Relaxed structures from a DFT study of atomic Br adsorbed on bare Ge(100), with buckled dimers (p(2×2))

They can include metastable forms and reference structures, such as a clean host or a free molecule. Learned potentials proposed many of the starting structures, and made any amorphous part.

A slab (BrGe56H16, net moment 1 μB), relaxed in r2SCAN+rVV10 with the first 32 atoms held:
73
Lattice="11.3135 0 0 0 11.3135 0 0 0 27" pbc="T T F"
H 3.683 0.842 5.007
H 9.322 0.855 5
H 4.815 1.974 5.007
H 10.459 1.992 5
H 0.855 3.665 5
H 6.498 3.683 5.007
H 1.992 4.802 5
H 7.63 4.815 5.007
H 3.665 6.511 5
H 9.34 6.498 5.007
H 4.802 7.649 5
H 10.472 7.63 5.007
H 0.842 9.34 5.007
H 6.511 9.322 5
H 1.974 10.472 5.007
H 7.649 10.459 5
Ge 2.828 0 5.938
Ge 8.485 0 5.938
Ge 0 2.828 5.938
Ge 5.657 2.828 5.938
Ge 2.828 5.657 5.938
Ge 8.485 5.657 5.938
Ge 0 8.485 5.938
Ge 5.657 8.485 5.938
Ge 1.414 1.414 7.353
Ge 7.071 1.414 7.353
Ge 4.243 4.243 7.353
Ge 9.899 4.243 7.353
Ge 1.414 7.071 7.353
Ge 7.071 7.071 7.353
Ge 4.243 9.899 7.353
Ge 9.899 9.899 7.353
Ge 11.305 0.01 8.756
Ge 8.525 2.79 8.76
Ge 2.783 2.874 8.762
Ge 0.014 5.643 8.761
Ge 5.647 5.665 8.757
Ge 2.866 8.445 8.76
Ge 8.448 8.522 8.76
Ge 5.662 11.308 8.764
Ge 4.216 1.44 10.09
Ge 7.086 4.227 10.084
Ge 9.883 7.086 10.082
Ge 1.429 9.883 10.083
Ge 9.926 1.399 10.252
Ge 1.396 4.261 10.273
Ge 4.258 7.044 10.252
Ge 7.055 9.915 10.255
Ge 5.661 2.827 11.477
Ge 8.52 5.623 11.459
Ge 0.033 8.449 11.459
Ge 2.829 11.308 11.477
Ge 8.478 0.014 11.702
Ge 11.308 2.822 11.728
Ge 2.835 5.662 11.728
Ge 5.643 8.492 11.702
Ge 9.744 4.212 13.048
Ge 7.155 7.032 13.008
Ge 1.445 7.227 13.047
Ge 9.94 9.817 13.008
Ge 1.575 1.456 13.071
Ge 7.109 1.565 13.069
Ge 4.202 4.083 13.071
Ge 4.092 9.862 13.069
Ge 4.966 0.691 13.843
Ge 6.359 4.889 13.861
Ge 0.769 10.613 13.861
Ge 10.862 6.108 14.147
Ge 9.072 7.9 14.29
Ge 3.273 2.384 14.686
Ge 8.088 3.244 14.688
Ge 2.414 8.883 14.688
Br 0.129 5.526 16.348

A slab (BrGe56H16, net moment 1 μB), relaxed in r2SCAN+rVV10 with the first 32 atoms held:
73
Lattice="11.3135 0 0 0 11.3135 0 0 0 27" pbc="T T F"
H 3.683 0.842 5.007
H 9.322 0.855 5
H 4.815 1.974 5.007
H 10.459 1.992 5
H 0.855 3.665 5
H 6.498 3.683 5.007
H 1.992 4.802 5
H 7.63 4.815 5.007
H 3.665 6.511 5
H 9.34 6.498 5.007
H 4.802 7.649 5
H 10.472 7.63 5.007
H 0.842 9.34 5.007
H 6.511 9.322 5
H 1.974 10.472 5.007
H 7.649 10.459 5
Ge 2.828 0 5.938
Ge 8.485 0 5.938
Ge 0 2.828 5.938
Ge 5.657 2.828 5.938
Ge 2.828 5.657 5.938
Ge 8.485 5.657 5.938
Ge 0 8.485 5.938
Ge 5.657 8.485 5.938
Ge 1.414 1.414 7.353
Ge 7.071 1.414 7.353
Ge 4.243 4.243 7.353
Ge 9.899 4.243 7.353
Ge 1.414 7.071 7.353
Ge 7.071 7.071 7.353
Ge 4.243 9.899 7.353
Ge 9.899 9.899 7.353
Ge 11.308 0.005 8.764
Ge 8.52 2.795 8.759
Ge 2.791 2.868 8.757
Ge 0.011 5.648 8.759
Ge 5.641 5.673 8.761
Ge 2.874 8.44 8.763
Ge 8.446 8.523 8.758
Ge 5.665 11.303 8.76
Ge 4.222 1.432 10.086
Ge 7.082 4.23 10.083
Ge 9.879 7.088 10.085
Ge 1.438 9.872 10.091
Ge 9.913 1.4 10.251
Ge 1.407 4.269 10.253
Ge 4.26 7.055 10.276
Ge 7.045 9.907 10.253
Ge 2.823 0.005 11.48
Ge 5.631 2.856 11.459
Ge 8.456 5.681 11.459
Ge 11.303 8.487 11.476
Ge 0.018 2.821 11.694
Ge 2.829 5.65 11.735
Ge 5.666 8.486 11.736
Ge 8.494 11.296 11.694
Ge 7.012 1.471 12.995
Ge 9.843 4.301 12.997
Ge 1.559 1.453 13.072
Ge 4.241 4.103 13.061
Ge 7.214 7.076 13.062
Ge 1.457 7.235 13.067
Ge 9.867 9.757 13.066
Ge 4.079 9.855 13.069
Ge 4.875 0.698 13.865
Ge 10.617 6.438 13.866
Ge 0.687 10.633 13.853
Ge 7.878 3.436 14.198
Ge 6.1 5.218 14.241
Ge 3.24 2.436 14.675
Ge 8.884 8.077 14.674
Ge 2.376 8.936 14.683
Br 8.545 2.767 16.349

A slab (BrGe56H16, net moment 1 μB), relaxed in r2SCAN+rVV10 with the first 32 atoms held:
73
Lattice="11.3135 0 0 0 11.3135 0 0 0 27" pbc="T T F"
H 3.683 0.842 5.007
H 9.322 0.855 5
H 4.815 1.974 5.007
H 10.459 1.992 5
H 0.855 3.665 5
H 6.498 3.683 5.007
H 1.992 4.802 5
H 7.63 4.815 5.007
H 3.665 6.511 5
H 9.34 6.498 5.007
H 4.802 7.649 5
H 10.472 7.63 5.007
H 0.842 9.34 5.007
H 6.511 9.322 5
H 1.974 10.472 5.007
H 7.649 10.459 5
Ge 2.828 0 5.938
Ge 8.485 0 5.938
Ge 0 2.828 5.938
Ge 5.657 2.828 5.938
Ge 2.828 5.657 5.938
Ge 8.485 5.657 5.938
Ge 0 8.485 5.938
Ge 5.657 8.485 5.938
Ge 1.414 1.414 7.353
Ge 7.071 1.414 7.353
Ge 4.243 4.243 7.353
Ge 9.899 4.243 7.353
Ge 1.414 7.071 7.353
Ge 7.071 7.071 7.353
Ge 4.243 9.899 7.353
Ge 9.899 9.899 7.353
Ge 0.019 5.639 8.746
Ge 8.444 8.524 8.749
Ge 11.302 0.005 8.768
Ge 8.508 2.804 8.772
Ge 2.801 2.86 8.753
Ge 5.641 5.675 8.767
Ge 2.865 8.449 8.773
Ge 5.669 11.3 8.752
Ge 4.218 1.408 10.079
Ge 7.062 4.23 10.115
Ge 9.898 7.092 10.051
Ge 1.436 9.888 10.112
Ge 1.412 4.26 10.236
Ge 7.049 9.907 10.245
Ge 9.906 1.404 10.256
Ge 4.264 7.062 10.28
Ge 8.484 5.704 11.442
Ge 5.612 2.813 11.483
Ge 11.299 8.473 11.474
Ge 2.853 11.299 11.499
Ge 0.06 2.789 11.686
Ge 2.827 5.64 11.72
Ge 5.649 8.523 11.74
Ge 8.497 11.284 11.701
Ge 6.897 1.332 13.009
Ge 9.947 4.353 12.971
Ge 7.286 7.182 13.033
Ge 1.607 1.449 13.089
Ge 4.121 4.003 13.066
Ge 1.489 7.243 13.059
Ge 9.883 9.752 13.073
Ge 4.125 9.938 13.088
Ge 7.856 3.431 13.822
Ge 6.149 5.16 13.829
Ge 0.728 10.612 13.822
Ge 10.661 6.481 13.906
Ge 4.989 0.57 14.338
Ge 2.419 8.941 14.645
Ge 8.901 8.106 14.73
Ge 3.215 2.412 14.794
Br 7.063 4.286 16.149
